Relaxed structures: I-42m NiSi3P4(102) on R3c BiAlO3(11-20)

1 cell of NiSi3P4(102) on 2 of BiAlO3(11-20), with [010] along [1-10-1]; the film is strained by +4.8% and +3.7% in the plane and −2.4% along its normal. The learned potential PET-MAD placed the film on the substrate, for up to three pairs of terminations. DFT then relaxed up to 6 Å on each side of the interface, with the rest of the substrate held and the rest of the film rigid, and the same atoms of each slab alone.

The interface (28 Al, 28 Bi, 13 Ni, 84 O, 52 P and 39 Si atoms), relaxed in r2SCAN+rVV10:
244
Lattice="5.3878 0 0 0.1457 15.1867 0 0 0 56" pbc="T T F"
O 2.088 2.393 6.949
O 2.161 9.986 6.949
O 1.519 5.845 7.13
O 1.592 13.439 7.13
Bi 0.89 3.89 7.738
Bi 0.962 11.484 7.738
O 3.318 0.109 7.804
O 3.391 7.702 7.804
Bi 0.171 0.002 8.187
Bi 0.243 7.596 8.187
Al 3.016 1.836 8.334
Al 3.089 9.429 8.334
Al 2.897 6.042 8.384
Al 2.97 13.635 8.384
O 2.832 4.226 8.65
O 2.904 11.819 8.65
O 4.528 1.928 9.328
O 4.601 9.522 9.328
O 4.516 6.167 9.452
O 4.589 13.76 9.452
O 1.822 1.906 9.703
O 1.698 6.447 9.658
O 1.895 9.5 9.703
O 1.771 14.04 9.658
O 0.555 4.067 10.646
O 0.628 11.661 10.646
Al 0.255 2.152 10.819
Al 0.328 9.745 10.819
Al 0.34 5.932 10.902
Al 0.413 13.526 10.902
Bi 2.764 3.925 10.951
Bi 2.837 11.519 10.951
Bi 2.682 0.223 11.087
Bi 2.755 7.816 11.087
O 0.401 0.295 11.254
O 0.474 7.888 11.254
O 1.914 5.855 12.142
O 1.987 13.449 12.142
O 4.4 2.397 12.194
O 4.472 9.991 12.194
O 1.726 2.326 12.294
O 1.799 9.92 12.294
O 4.619 5.865 12.421
O 4.691 13.458 12.421
O 3.153 0.262 13.395
O 3.225 7.855 13.395
Bi 0.063 0.044 13.609
Al 3.023 2.116 13.609
Bi 0.099 3.841 13.609
Al 3.06 5.913 13.609
Bi 0.136 7.637 13.609
Al 3.096 9.71 13.609
Bi 0.172 11.434 13.609
Al 3.133 13.506 13.609
O 3.189 4.058 13.823
O 3.262 11.652 13.823
O 4.582 2.068 14.798
O 4.655 9.661 14.798
O 1.712 6.168 14.882
O 1.785 13.762 14.882
O 4.406 6.168 15.012
O 4.479 13.762 15.012
O 1.888 2.068 15.096
O 1.961 9.661 15.096
O 0.495 4.058 16.071
O 0.568 11.652 16.071
Bi 2.757 0.044 16.285
Al 0.33 2.116 16.285
Bi 2.793 3.841 16.285
Al 0.366 5.913 16.285
Bi 2.829 7.637 16.285
Al 0.402 9.71 16.285
Bi 2.866 11.434 16.285
Al 0.439 13.506 16.285
O 0.459 0.262 16.499
O 0.532 7.855 16.499
O 1.925 5.865 17.474
O 1.997 13.458 17.474
O 4.37 2.372 17.558
O 4.442 9.965 17.558
O 1.676 2.372 17.687
O 1.748 9.965 17.687
O 4.619 5.865 17.772
O 4.691 13.458 17.772
O 3.153 0.262 18.747
O 3.225 7.855 18.747
Bi 0.063 0.044 18.961
Al 3.023 2.116 18.961
Bi 0.099 3.841 18.961
Al 3.06 5.913 18.961
Bi 0.136 7.637 18.961
Al 3.096 9.71 18.961
Bi 0.172 11.434 18.961
Al 3.133 13.506 18.961
O 3.189 4.058 19.174
O 3.262 11.652 19.174
O 1.729 13.714 20.14
O 4.503 2.107 20.239
O 1.672 6.131 20.165
O 1.774 2.143 20.323
O 1.835 9.671 20.307
O 4.56 9.69 20.269
O 4.393 6.144 20.404
O 4.448 13.726 20.437
Bi 2.757 3.909 21.528
O 0.479 4.083 21.536
Bi 2.793 7.803 21.548
O 0.576 11.659 21.512
Bi 2.745 0.137 21.59
Al 0.4 5.965 21.638
Bi 2.85 11.543 21.56
O 0.508 0.237 21.741
Al 0.35 2.077 21.657
Al 0.43 9.723 21.68
Al 0.467 13.55 21.678
O 0.54 7.843 21.776
O 2.155 13.466 22.619
O 2.01 5.888 22.688
O 1.833 2.293 22.829
O 1.988 9.795 22.783
O 4.661 2.179 23.199
O 4.816 9.727 23.314
O 4.86 5.903 23.402
O 4.939 13.571 23.465
O 3.064 0.221 24.004
O 3.353 7.812 24.002
Al 3.057 2.082 24.066
Al 3.096 5.914 24.073
Al 3.152 9.79 24.089
O 3.406 11.658 24.131
O 3.361 4.047 24.151
Al 3.144 13.508 24.154
Bi 0.155 3.938 24.327
Bi 0.184 7.864 24.437
Bi 0.42 0.086 24.674
Bi 0.367 11.697 24.669
O 1.741 13.537 25.346
O 2.194 5.941 25.63
O 2.255 2.13 25.671
O 2.278 9.729 25.655
P 4.273 0.12 26.995
P 4.398 4.049 27.021
Si 3.062 6.001 27.011
Si 3.155 9.683 27.04
P 4.417 11.638 27.008
Ni 3.265 13.481 27.011
Si 3.076 2.084 27.079
P 4.476 7.801 27.08
Si 0.327 0.182 28.733
P 1.83 13.492 28.652
Si 0.44 4.019 28.808
P 1.684 6.008 28.791
Ni 0.453 7.797 28.793
P 1.687 9.609 28.789
Si 0.453 11.603 28.776
P 1.712 2.074 28.884
P 4.331 0.281 30.54
P 4.481 7.816 30.478
Si 3.133 9.705 30.547
Si 3.178 13.49 30.526
Ni 3.111 2.104 30.565
P 4.359 3.904 30.579
Si 3.12 5.911 30.583
P 4.521 11.58 30.655
P 1.73 2.102 32.26
Si 0.404 4 32.348
Si 0.438 7.8 32.336
P 1.73 9.776 32.332
Ni 0.515 11.599 32.349
Si 0.363 0.197 32.356
P 1.767 5.885 32.435
P 1.767 13.4 32.363
P 4.515 11.588 34.041
Si 3.078 2.1 34.118
P 4.369 4.076 34.114
Ni 3.154 5.899 34.131
P 4.406 7.699 34.145
Si 3.148 9.684 34.138
Si 3.189 13.486 34.13
P 4.406 0.184 34.217
P 1.766 5.888 35.823
Ni 0.406 0.199 35.913
P 1.658 1.999 35.926
Si 0.4 3.984 35.92
Si 0.44 7.786 35.912
Si 0.475 11.586 35.9
P 1.767 13.563 35.896
P 1.803 9.671 35.999
P 4.406 0.188 37.605
Si 3.08 2.086 37.694
Si 3.114 5.886 37.682
P 4.406 7.862 37.678
Ni 3.19 9.686 37.695
P 4.442 11.486 37.708
Si 3.184 13.47 37.702
P 4.442 3.971 37.781
P 1.803 9.674 39.387
Si 0.365 0.186 39.464
P 1.657 2.162 39.459
Ni 0.442 3.985 39.477
P 1.694 5.786 39.49
Si 0.436 7.77 39.484
Si 0.477 11.572 39.475
P 1.839 13.457 39.563
P 4.442 3.974 41.169
Si 3.15 9.672 41.245
P 4.442 11.649 41.241
P 4.333 0.085 41.272
Si 3.075 2.07 41.266
Si 3.116 5.872 41.257
P 4.478 7.757 41.345
Ni 3.227 13.472 41.259
Si 0.367 0.172 43.039
Si 0.402 3.972 43.027
P 1.694 5.949 43.023
Ni 0.478 7.771 43.041
Si 0.472 11.556 43.048
P 1.839 13.46 42.951
P 1.73 2.057 43.127
P 1.73 9.572 43.054
P 4.482 7.82 44.723
P 4.313 0.156 44.793
P 4.362 3.947 44.793
P 4.429 11.53 44.842
Si 3.106 13.411 44.824
Si 3.119 5.916 44.891
Si 3.066 9.67 44.872
Ni 3.129 2.048 44.961
P 1.444 2.087 46.455
Si 0.368 0.08 46.594
P 1.701 13.256 46.633
Si 0.241 4.094 46.683
P 1.716 5.9 46.716
Si 0.363 7.81 46.688
P 1.647 9.841 46.66
Ni 5.336 11.588 46.838
Si 3.492 2.026 47.277
Ni 3.606 5.907 47.73
Si 3.727 13.217 47.722
Si 3.705 9.908 47.782
P 4.351 0.124 48.337
P 4.22 3.867 48.356
P 4.415 7.876 48.422
P 4.354 11.592 49.052

The strained slab of I-42m NiSi3P4(102) alone (13 Ni, 52 P and 39 Si atoms), relaxed in r2SCAN+rVV10:
104
Lattice="5.3878 0 0 0.1457 15.1867 0 0 0 35.84" pbc="T T F"
P 4.403 7.774 6.561
P 4.184 0.283 7.247
P 4.426 11.505 7.155
P 4.41 4.042 7.254
Si 3.715 9.457 7.835
Si 3.684 6.154 7.872
Ni 3.747 13.462 8.027
Si 3.469 2.156 8.31
Ni 5.316 7.766 8.751
Si 0.189 0.03 8.914
Si 0.358 11.595 8.903
P 1.764 13.435 8.872
Si 0.421 4.085 9.006
P 1.655 6.109 8.975
P 1.661 9.514 8.968
P 1.461 2.072 9.166
Ni 3.138 2.138 10.65
P 4.423 7.824 10.742
Si 3.084 9.69 10.75
Si 3.215 13.453 10.681
P 4.346 0.247 10.8
P 4.368 3.993 10.811
Si 3.064 5.959 10.797
P 4.551 11.529 10.883
P 1.747 2.103 12.486
Si 0.38 0.199 12.583
Si 0.421 4.001 12.575
Si 0.455 7.801 12.563
P 1.747 9.778 12.559
Ni 0.532 11.601 12.576
P 1.784 13.401 12.59
P 1.783 5.886 12.662
Si 3.094 2.101 14.345
P 4.386 4.077 14.341
P 4.532 11.589 14.268
P 4.422 0.186 14.444
Ni 3.171 5.9 14.358
P 4.423 7.701 14.372
Si 3.165 9.685 14.365
Si 3.206 13.488 14.357
Ni 0.422 0.2 16.14
Si 0.416 3.985 16.147
P 1.783 5.889 16.05
Si 0.457 7.787 16.139
Si 0.491 11.587 16.127
P 1.783 13.564 16.123
P 1.674 2 16.154
P 1.82 9.672 16.226
P 4.422 0.189 17.832
Si 3.096 2.087 17.92
Si 3.131 5.887 17.909
P 4.423 7.864 17.904
Ni 3.207 9.687 17.922
P 4.459 11.487 17.935
Si 3.201 13.471 17.929
P 4.459 3.972 18.008
P 1.819 9.675 19.614
Si 0.382 0.187 19.69
P 1.674 2.163 19.686
Ni 0.459 3.986 19.704
P 1.711 5.787 19.717
Si 0.453 7.771 19.711
Si 0.493 11.574 19.702
P 1.856 13.458 19.79
P 4.459 3.975 21.396
P 4.35 0.087 21.499
Si 3.092 2.071 21.493
Si 3.133 5.873 21.484
Si 3.167 9.673 21.472
P 4.459 11.65 21.468
Ni 3.243 13.473 21.486
P 4.495 7.758 21.572
P 1.856 13.462 23.178
Si 0.384 0.173 23.266
Si 0.418 3.973 23.254
P 1.71 5.95 23.25
Ni 0.495 7.773 23.268
P 1.747 9.573 23.281
Si 0.489 11.557 23.275
P 1.746 2.058 23.354
P 4.33 0.157 25.02
P 4.378 3.948 25.02
P 4.499 7.821 24.95
Si 3.135 5.917 25.118
Si 3.083 9.671 25.099
P 4.446 11.531 25.069
Si 3.123 13.412 25.051
Ni 3.146 2.049 25.188
P 1.461 2.088 26.682
Si 0.385 0.082 26.821
Si 0.258 4.095 26.91
P 1.733 5.902 26.943
Si 0.379 7.811 26.915
P 1.663 9.842 26.887
P 1.718 13.257 26.86
Ni 5.353 11.589 27.065
Si 3.508 2.027 27.504
Si 3.744 13.219 27.949
Ni 3.622 5.909 27.956
Si 3.722 9.91 28.009
P 4.368 0.125 28.564
P 4.237 3.868 28.583
P 4.432 7.877 28.649
P 4.371 11.593 29.279

The interface (28 Al, 28 Bi, 13 Ni, 84 O, 52 P and 39 Si atoms), relaxed in r2SCAN+rVV10:
244
Lattice="5.3878 0 0 0.1457 15.1867 0 0 0 56" pbc="T T F"
O 4.176 2.322 6.933
O 4.249 9.915 6.933
O 4.414 5.783 7.096
O 4.487 13.376 7.096
Bi 5.238 3.905 7.83
Bi 5.311 11.498 7.83
Bi 5.234 0.099 8.008
O 3.051 0.223 7.996
Bi 5.307 7.692 8.008
O 3.124 7.817 7.996
Al 3.121 2.039 8.395
Al 3.126 5.962 8.435
Al 3.193 9.633 8.395
Al 3.198 13.555 8.435
O 3.176 4.07 8.54
O 3.248 11.663 8.54
O 4.565 1.868 9.474
O 1.668 6.189 9.453
O 4.638 9.461 9.474
O 1.741 13.783 9.453
O 1.837 2.037 9.65
O 4.433 6.305 9.66
O 1.91 9.63 9.65
O 4.505 13.898 9.66
O 0.485 4.061 10.661
O 0.558 11.654 10.661
Al 0.309 2.127 10.87
Al 0.368 5.93 10.875
Al 0.382 9.721 10.87
Al 0.441 13.523 10.875
Bi 2.72 0.138 10.964
Bi 2.724 3.9 10.96
Bi 2.792 7.731 10.964
Bi 2.797 11.493 10.96
O 0.496 0.266 11.208
O 0.569 7.859 11.208
O 1.932 5.84 12.082
O 2.004 13.433 12.082
O 4.388 2.368 12.194
O 4.461 9.962 12.194
O 1.702 2.361 12.28
O 1.775 9.954 12.28
O 4.619 5.865 12.39
O 4.691 13.458 12.39
O 3.153 0.262 13.364
O 3.225 7.855 13.364
Bi 0.063 0.044 13.578
Al 3.023 2.116 13.578
Bi 0.099 3.841 13.578
Al 3.06 5.913 13.578
Bi 0.136 7.637 13.578
Al 3.096 9.71 13.578
Bi 0.172 11.434 13.578
Al 3.133 13.506 13.578
O 3.189 4.058 13.792
O 3.262 11.652 13.792
O 4.582 2.068 14.767
O 4.655 9.661 14.767
O 1.712 6.168 14.851
O 1.785 13.762 14.851
O 4.406 6.168 14.981
O 4.479 13.762 14.981
O 1.888 2.068 15.065
O 1.961 9.661 15.065
O 0.495 4.058 16.04
O 0.568 11.652 16.04
Bi 2.757 0.044 16.254
Al 0.33 2.116 16.254
Bi 2.793 3.841 16.254
Al 0.366 5.913 16.254
Bi 2.829 7.637 16.254
Al 0.402 9.71 16.254
Bi 2.866 11.434 16.254
Al 0.439 13.506 16.254
O 0.459 0.262 16.468
O 0.532 7.855 16.468
O 1.925 5.865 17.442
O 1.997 13.458 17.442
O 4.37 2.372 17.527
O 4.442 9.965 17.527
O 1.676 2.372 17.656
O 4.619 5.865 17.741
O 1.748 9.965 17.656
O 4.691 13.458 17.741
O 3.153 0.262 18.716
O 3.225 7.855 18.716
Bi 0.063 0.044 18.93
Al 3.023 2.116 18.93
Bi 0.099 3.841 18.93
Al 3.06 5.913 18.93
Bi 0.136 7.637 18.93
Al 3.096 9.71 18.93
Bi 0.172 11.434 18.93
Al 3.133 13.506 18.93
O 3.189 4.058 19.143
O 3.262 11.652 19.143
O 4.579 2.063 20.111
O 4.713 9.662 20.052
O 1.792 13.717 20.218
O 1.772 6.029 20.259
O 4.464 6.156 20.279
O 4.506 13.721 20.315
O 1.871 2.091 20.407
O 2.028 9.693 20.537
O 0.466 4.046 21.436
Bi 2.703 4.047 21.534
O 0.587 11.588 21.516
Bi 2.733 0.108 21.578
Al 0.344 2.135 21.58
Al 0.353 5.998 21.613
Bi 2.831 7.787 21.642
Bi 2.897 11.527 21.587
Al 0.442 13.481 21.616
O 0.587 7.881 21.721
Al 0.282 9.702 21.686
O 0.455 0.283 21.786
O 4.053 9.754 22.577
O 1.925 13.604 22.822
O 1.781 5.779 22.873
O 4.494 2.251 22.963
O 4.57 5.83 23
O 4.697 13.548 23.042
O 1.612 2.302 23.064
O 1.32 9.741 23.542
O 3.126 0.281 23.977
O 2.877 7.817 24.026
Al 3.232 13.429 24.048
Bi 5.387 0.205 24.143
Al 3.062 2.179 24.074
Al 3.136 5.948 24.058
O 2.909 11.613 24.082
Bi 5.405 4.043 24.189
O 3.169 4.056 24.181
Al 3.147 9.732 24.157
Bi 0.451 7.936 24.733
Bi 0.471 11.522 24.788
O 4.559 9.703 25.332
O 3.995 2.113 25.646
O 3.935 5.996 25.683
O 4.031 13.512 25.659
P 1.661 0.27 26.984
Si 3.077 2.052 27.024
P 1.751 4.015 26.958
P 1.907 7.938 27.038
Ni 3.047 9.76 27.04
P 1.906 11.602 27.038
Si 3.125 13.615 27.041
Si 3.091 5.947 27.089
P 4.498 9.752 28.672
Ni 0.342 0.262 28.777
P 4.499 2.054 28.777
Si 0.383 4.031 28.788
Si 0.447 7.869 28.759
Si 0.473 11.65 28.795
P 4.632 13.648 28.776
P 4.475 5.968 28.882
P 1.699 0.249 30.465
P 1.858 7.775 30.543
Si 3.144 9.76 30.537
Si 3.199 13.557 30.545
Si 3.075 2.146 30.576
P 1.831 4.151 30.576
Ni 3.079 5.956 30.566
P 1.813 11.677 30.654
Si 0.367 0.264 32.333
Si 0.401 4.064 32.345
P 4.463 5.962 32.257
Ni 0.436 11.651 32.347
P 4.609 13.474 32.329
P 4.427 2.179 32.433
Si 0.442 7.867 32.354
P 4.572 9.851 32.36
P 1.824 11.662 34.039
P 1.787 0.364 34.142
Ni 3.039 2.165 34.129
P 1.824 3.988 34.111
Si 3.116 5.964 34.115
Si 3.15 9.764 34.127
Si 3.191 13.567 34.136
P 1.787 7.879 34.215
P 4.427 2.176 35.821
Si 0.365 0.278 35.909
Si 0.406 4.08 35.918
P 4.536 6.065 35.924
Ni 0.4 7.865 35.911
P 4.572 9.688 35.893
Si 0.476 11.664 35.897
P 4.536 13.58 35.996
P 1.788 7.876 37.603
P 1.787 0.201 37.675
Si 3.079 2.178 37.679
Si 3.114 5.978 37.691
Si 3.154 9.78 37.7
P 1.896 11.765 37.706
Ni 3.148 13.565 37.693
P 1.751 4.093 37.778
P 4.536 13.576 39.385
Si 0.369 0.294 39.481
P 4.499 2.278 39.488
Ni 0.363 4.079 39.474
P 4.536 5.902 39.457
Si 0.44 7.878 39.461
Si 0.474 11.678 39.473
P 4.5 9.793 39.56
P 1.751 4.09 41.166
P 1.897 11.602 41.239
Si 3.189 13.578 41.243
P 1.715 0.307 41.342
Si 3.077 2.192 41.255
Si 3.118 5.994 41.263
P 1.86 7.979 41.27
Ni 3.112 9.779 41.256
P 4.5 9.79 42.948
Ni 0.327 0.292 43.038
P 4.5 2.115 43.021
Si 0.404 4.092 43.025
Si 0.438 7.892 43.037
Si 0.479 11.694 43.045
P 4.463 6.007 43.124
P 4.609 13.679 43.052
P 1.711 0.244 44.721
P 1.831 4.117 44.791
P 1.88 7.908 44.791
Si 3.232 9.84 44.821
P 1.91 11.721 44.84
Si 3.075 2.148 44.888
Si 3.273 13.581 44.869
Ni 3.064 6.016 44.959
P 4.749 5.977 46.452
Si 0.437 7.984 46.592
P 4.638 9.995 46.63
Si 0.443 0.254 46.685
P 4.477 2.164 46.713
Si 0.565 3.97 46.681
P 4.692 13.41 46.658
Ni 1.003 11.663 46.836
Si 2.701 6.038 47.274
Ni 2.587 2.157 47.727
Si 2.612 10.033 47.719
Si 2.634 13.342 47.779
P 1.842 7.94 48.335
P 1.778 0.188 48.419
P 1.973 4.197 48.353
P 1.984 11.659 49.05
